Relaxed structures from a DFT study of NF3 adsorbed on bare Rh(111)

They can include metastable forms and reference structures, such as a clean host or a free molecule. Learned potentials proposed many of the starting structures, and made any amorphous part.

A slab (F3NRh64), relaxed in r2SCAN+rVV10 with the first 32 atoms held:
68
Lattice="10.7142 0 0 -5.3571 9.2788 0 0 0 23" pbc="T T F"
Rh 0 1.546 5
Rh 2.679 1.546 5
Rh 5.357 1.546 5
Rh 8.036 1.546 5
Rh -1.339 3.866 5
Rh 1.339 3.866 5
Rh 4.018 3.866 5
Rh 6.696 3.866 5
Rh -2.679 6.186 5
Rh 0 6.186 5
Rh 2.679 6.186 5
Rh 5.357 6.186 5
Rh -4.018 8.506 5
Rh -1.339 8.506 5
Rh 1.339 8.506 5
Rh 4.018 8.506 5
Rh 1.339 0.773 7.187
Rh 4.018 0.773 7.187
Rh 6.696 0.773 7.187
Rh 9.375 0.773 7.187
Rh 0 3.093 7.187
Rh 2.679 3.093 7.187
Rh 5.357 3.093 7.187
Rh 8.036 3.093 7.187
Rh -1.339 5.413 7.187
Rh 1.339 5.413 7.187
Rh 4.018 5.413 7.187
Rh 6.696 5.413 7.187
Rh -2.679 7.732 7.187
Rh 0 7.732 7.187
Rh 2.679 7.732 7.187
Rh 5.357 7.732 7.187
Rh 2.674 0.002 9.333
Rh 1.337 2.326 9.332
Rh 4.01 2.328 9.335
Rh 6.691 2.322 9.334
Rh 9.369 2.322 9.334
Rh -0.001 4.644 9.333
Rh 5.347 4.644 9.333
Rh 8.03 4.642 9.334
Rh -1.338 6.96 9.334
Rh 6.686 6.962 9.334
Rh -0.002 9.276 9.332
Rh 2.674 9.277 9.333
Rh 5.348 9.277 9.335
Rh 2.673 4.655 9.357
Rh 1.343 6.957 9.356
Rh 4.002 6.954 9.358
Rh 2.67 1.548 11.487
Rh 5.348 1.55 11.487
Rh -0.008 1.552 11.489
Rh 8.027 1.555 11.488
Rh -1.351 3.869 11.488
Rh 1.319 3.855 11.48
Rh 4.021 3.852 11.485
Rh 6.69 3.869 11.489
Rh -2.69 6.191 11.487
Rh -0.031 6.188 11.485
Rh 5.371 6.189 11.483
Rh -4.024 8.512 11.487
Rh -1.353 8.512 11.487
Rh 1.32 8.531 11.484
Rh 4.016 8.527 11.482
Rh 2.671 6.189 11.675
N 2.663 6.195 13.66
F 3.285 5.117 14.318
F 1.413 6.196 14.312
F 3.284 7.277 14.313

A slab (F3NRh64), relaxed in r2SCAN+rVV10 with the first 32 atoms held:
68
Lattice="10.7142 0 0 -5.3571 9.2788 0 0 0 23" pbc="T T F"
Rh 0 1.546 5
Rh 2.679 1.546 5
Rh 5.357 1.546 5
Rh 8.036 1.546 5
Rh -1.339 3.866 5
Rh 1.339 3.866 5
Rh 4.018 3.866 5
Rh 6.696 3.866 5
Rh -2.679 6.186 5
Rh 0 6.186 5
Rh 2.679 6.186 5
Rh 5.357 6.186 5
Rh -4.018 8.506 5
Rh -1.339 8.506 5
Rh 1.339 8.506 5
Rh 4.018 8.506 5
Rh 1.339 0.773 7.187
Rh 4.018 0.773 7.187
Rh 6.696 0.773 7.187
Rh 9.375 0.773 7.187
Rh 0 3.093 7.187
Rh 2.679 3.093 7.187
Rh 5.357 3.093 7.187
Rh 8.036 3.093 7.187
Rh -1.339 5.413 7.187
Rh 1.339 5.413 7.187
Rh 4.018 5.413 7.187
Rh 6.696 5.413 7.187
Rh -2.679 7.732 7.187
Rh 0 7.732 7.187
Rh 2.679 7.732 7.187
Rh 5.357 7.732 7.187
Rh 2.672 0.012 9.321
Rh 8.033 -0.001 9.323
Rh 1.335 2.32 9.304
Rh 4.006 2.319 9.33
Rh 6.692 2.313 9.324
Rh -2.679 4.643 9.317
Rh 0.001 4.629 9.326
Rh 5.349 4.638 9.318
Rh -1.343 6.959 9.322
Rh 4.008 6.962 9.318
Rh -1.33 2.339 9.374
Rh 2.676 4.652 9.376
Rh -4.002 6.948 9.352
Rh 1.311 6.942 9.366
Rh -0.007 9.248 9.403
Rh 5.365 9.253 9.411
Rh 2.722 1.552 11.55
Rh 5.359 1.561 11.492
Rh 8.013 1.567 11.488
Rh 6.66 3.845 11.476
Rh -1.399 3.866 11.494
Rh 4.065 3.886 11.482
Rh -2.724 6.157 11.467
Rh -0.002 6.184 11.508
Rh 2.684 6.161 11.509
Rh 5.347 6.16 11.472
Rh -4.018 8.468 11.52
Rh -1.349 8.548 11.536
Rh 1.308 8.526 11.509
Rh 4.028 8.513 11.511
Rh -0.065 1.515 11.574
Rh 1.351 3.918 11.562
N 1.32 2.326 12.55
F -1.311 5.4 13.07
F 2.697 7.75 13.068
F -2.688 8.201 13.151

A slab (F3NRh64), relaxed in rev-vdW-DF2 with the first 32 atoms held:
68
Lattice="10.7806 0 0 -5.3903 9.3363 0 0 0 23.1426" pbc="T T F"
Rh 0 1.556 5.031
Rh 2.696 1.556 5.031
Rh 5.39 1.556 5.031
Rh 8.086 1.556 5.031
Rh -1.347 3.89 5.031
Rh 1.347 3.89 5.031
Rh 4.043 3.89 5.031
Rh 6.737 3.89 5.031
Rh -2.696 6.224 5.031
Rh 0 6.224 5.031
Rh 2.696 6.224 5.031
Rh 5.39 6.224 5.031
Rh -4.043 8.559 5.031
Rh -1.347 8.559 5.031
Rh 1.347 8.559 5.031
Rh 4.043 8.559 5.031
Rh 1.347 0.778 7.232
Rh 4.043 0.778 7.232
Rh 6.737 0.778 7.232
Rh 9.433 0.778 7.232
Rh 0 3.112 7.232
Rh 2.696 3.112 7.232
Rh 5.39 3.112 7.232
Rh 8.086 3.112 7.232
Rh -1.347 5.447 7.232
Rh 1.347 5.447 7.232
Rh 4.043 5.447 7.232
Rh 6.738 5.447 7.232
Rh -2.696 7.78 7.232
Rh 0 7.78 7.232
Rh 2.696 7.78 7.232
Rh 5.39 7.78 7.232
Rh 2.69 0.003 9.392
Rh 8.081 -0.001 9.393
Rh 1.345 2.342 9.393
Rh 4.035 2.343 9.395
Rh 6.732 2.338 9.394
Rh 9.427 2.338 9.394
Rh -0.002 4.673 9.393
Rh 2.689 4.686 9.418
Rh 5.38 4.674 9.393
Rh 8.079 4.672 9.394
Rh -1.347 7.004 9.394
Rh 1.353 7 9.417
Rh 4.026 6.998 9.418
Rh 6.727 7.006 9.394
Rh -0.002 9.335 9.392
Rh 5.381 9.335 9.395
Rh -0.007 1.562 11.56
Rh 2.687 1.558 11.559
Rh 5.383 1.559 11.558
Rh 8.078 1.565 11.559
Rh -1.359 3.893 11.559
Rh 1.328 3.879 11.551
Rh 4.049 3.876 11.556
Rh 6.733 3.893 11.56
Rh -2.705 6.229 11.558
Rh -0.031 6.227 11.556
Rh 5.407 6.227 11.554
Rh -4.048 8.565 11.559
Rh -1.359 8.566 11.559
Rh 1.329 8.585 11.554
Rh 4.042 8.581 11.553
Rh 2.689 6.228 11.768
N 2.683 6.234 13.718
F 3.313 5.13 14.408
F 1.407 6.242 14.404
F 3.324 7.335 14.403

A slab (F3NRh64), relaxed in vdW-DF2 with the first 32 atoms held:
68
Lattice="11.1738 0 0 -5.5869 9.6768 0 0 0 23.9867" pbc="T T F"
Rh 0 1.612 5.214
Rh 2.794 1.612 5.214
Rh 5.587 1.612 5.214
Rh 8.381 1.612 5.214
Rh -1.396 4.032 5.214
Rh 1.396 4.032 5.214
Rh 4.19 4.032 5.214
Rh 6.983 4.032 5.214
Rh -2.794 6.451 5.214
Rh 0 6.451 5.214
Rh 2.794 6.451 5.214
Rh 5.587 6.451 5.214
Rh -4.19 8.871 5.214
Rh -1.396 8.871 5.214
Rh 1.396 8.871 5.214
Rh 4.19 8.871 5.214
Rh 1.396 0.806 7.495
Rh 4.19 0.806 7.495
Rh 6.983 0.806 7.495
Rh 9.777 0.806 7.495
Rh 0 3.226 7.495
Rh 2.794 3.226 7.495
Rh 5.587 3.226 7.495
Rh 8.381 3.226 7.495
Rh -1.396 5.645 7.495
Rh 1.396 5.645 7.495
Rh 4.19 5.645 7.495
Rh 6.983 5.645 7.495
Rh -2.794 8.064 7.495
Rh 0 8.064 7.495
Rh 2.794 8.064 7.495
Rh 5.587 8.064 7.495
Rh 2.79 0.002 9.721
Rh -1.398 2.42 9.723
Rh 1.392 2.43 9.725
Rh 4.177 2.446 9.735
Rh 6.978 2.418 9.722
Rh 5.555 4.843 9.749
Rh 8.374 4.844 9.722
Rh 0.013 4.86 9.749
Rh -1.376 7.255 9.735
Rh 6.973 7.255 9.725
Rh 0.004 9.672 9.723
Rh 2.803 9.655 9.749
Rh 5.566 9.658 9.738
Rh 2.799 4.867 9.79
Rh 1.409 7.24 9.787
Rh 4.158 7.255 9.791
Rh 0.006 1.621 11.964
Rh 2.778 1.6 11.959
Rh 5.584 1.602 11.964
Rh 8.351 1.64 11.964
Rh -1.408 4.009 11.96
Rh 1.36 3.985 11.97
Rh 4.213 4.011 12.018
Rh 7.009 4.041 11.964
Rh -0.041 6.445 12.018
Rh -2.814 6.457 11.964
Rh 5.64 6.451 11.972
Rh -4.173 8.873 11.964
Rh -1.418 8.895 11.963
Rh 1.354 8.919 11.97
Rh 4.188 8.907 12.014
Rh 2.786 6.458 12.418
F 4.353 3.717 13.984
F -0.388 6.465 13.981
F 4.354 9.206 13.978
N 2.809 6.454 14.071

A slab (F3NRh64), relaxed in rev-vdW-DF2 with the first 32 atoms held:
68
Lattice="10.7806 0 0 -5.3903 9.3363 0 0 0 23.1426" pbc="T T F"
Rh 0 1.556 5.031
Rh 2.696 1.556 5.031
Rh 5.39 1.556 5.031
Rh 8.086 1.556 5.031
Rh -1.347 3.89 5.031
Rh 1.347 3.89 5.031
Rh 4.043 3.89 5.031
Rh 6.737 3.89 5.031
Rh -2.696 6.224 5.031
Rh 0 6.224 5.031
Rh 2.696 6.224 5.031
Rh 5.39 6.224 5.031
Rh -4.043 8.559 5.031
Rh -1.347 8.559 5.031
Rh 1.347 8.559 5.031
Rh 4.043 8.559 5.031
Rh 1.347 0.778 7.232
Rh 4.043 0.778 7.232
Rh 6.737 0.778 7.232
Rh 9.433 0.778 7.232
Rh 0 3.112 7.232
Rh 2.696 3.112 7.232
Rh 5.39 3.112 7.232
Rh 8.086 3.112 7.232
Rh -1.347 5.447 7.232
Rh 1.347 5.447 7.232
Rh 4.043 5.447 7.232
Rh 6.738 5.447 7.232
Rh -2.696 7.78 7.232
Rh 0 7.78 7.232
Rh 2.696 7.78 7.232
Rh 5.39 7.78 7.232
Rh 2.687 0.012 9.384
Rh 8.082 0 9.386
Rh 1.343 2.335 9.363
Rh 4.031 2.334 9.391
Rh 6.733 2.328 9.384
Rh -1.34 2.353 9.43
Rh -2.697 4.671 9.379
Rh 0 4.659 9.389
Rh 2.692 4.68 9.432
Rh 5.382 4.668 9.378
Rh -4.03 6.993 9.409
Rh -1.353 7.005 9.386
Rh 1.321 6.987 9.425
Rh 4.032 7.006 9.381
Rh -0.008 9.309 9.458
Rh 5.397 9.313 9.466
Rh 6.705 3.871 11.547
Rh -2.739 6.196 11.537
Rh 5.381 6.202 11.542
Rh -0.062 1.527 11.643
Rh 2.739 1.564 11.617
Rh 5.391 1.572 11.563
Rh 8.065 1.575 11.559
Rh -1.406 3.89 11.564
Rh 1.359 3.942 11.629
Rh 4.091 3.911 11.554
Rh 0 6.223 11.577
Rh 2.7 6.2 11.577
Rh -4.043 8.522 11.59
Rh -1.357 8.601 11.605
Rh 1.318 8.58 11.577
Rh 4.052 8.568 11.581
N 1.331 2.342 12.628
F -1.302 5.427 13.166
F 2.721 7.803 13.165
F -2.706 8.28 13.246

A slab (F3NRh64), relaxed in vdW-DF2 with the first 32 atoms held:
68
Lattice="11.1738 0 0 -5.5869 9.6768 0 0 0 23.9867" pbc="T T F"
Rh 0 1.612 5.214
Rh 2.794 1.612 5.214
Rh 5.587 1.612 5.214
Rh 8.381 1.612 5.214
Rh -1.396 4.032 5.214
Rh 1.396 4.032 5.214
Rh 4.19 4.032 5.214
Rh 6.983 4.032 5.214
Rh -2.794 6.451 5.214
Rh 0 6.451 5.214
Rh 2.794 6.451 5.214
Rh 5.587 6.451 5.214
Rh -4.19 8.871 5.214
Rh -1.396 8.871 5.214
Rh 1.396 8.871 5.214
Rh 4.19 8.871 5.214
Rh 1.396 0.806 7.495
Rh 4.19 0.806 7.495
Rh 6.983 0.806 7.495
Rh 9.777 0.806 7.495
Rh 0 3.226 7.495
Rh 2.794 3.226 7.495
Rh 5.587 3.226 7.495
Rh 8.381 3.226 7.495
Rh -1.396 5.645 7.495
Rh 1.396 5.645 7.495
Rh 4.19 5.645 7.495
Rh 6.983 5.645 7.495
Rh -2.794 8.064 7.495
Rh 0 8.064 7.495
Rh 2.794 8.064 7.495
Rh 5.587 8.064 7.495
Rh 2.786 0.015 9.72
Rh 1.392 2.42 9.695
Rh 4.176 2.418 9.728
Rh 6.979 2.409 9.72
Rh -2.794 4.842 9.711
Rh -0.001 4.83 9.725
Rh 5.579 4.837 9.711
Rh -1.401 7.261 9.724
Rh 4.178 7.263 9.716
Rh 2.791 9.674 9.722
Rh -1.387 2.44 9.777
Rh 2.788 4.857 9.777
Rh -4.17 7.245 9.755
Rh 1.364 7.24 9.774
Rh -0.01 9.643 9.815
Rh 5.595 9.645 9.821
Rh 2.848 1.629 12.047
Rh 5.591 1.638 11.987
Rh 8.358 1.633 11.98
Rh -1.471 4.018 11.979
Rh 6.944 4.005 11.964
Rh 4.252 4.059 11.97
Rh -2.855 6.413 11.954
Rh 2.804 6.408 12.004
Rh 5.574 6.421 11.961
Rh 0.011 6.455 12.005
Rh -4.199 8.824 12.017
Rh -1.398 8.931 12.043
Rh 1.35 8.904 12.008
Rh 4.216 8.883 12.01
Rh -0.072 1.579 12.078
Rh 1.41 4.098 12.061
N 1.377 2.433 13.011
F -1.383 5.632 13.596
F 2.812 8.11 13.6
F -2.815 8.606 13.696
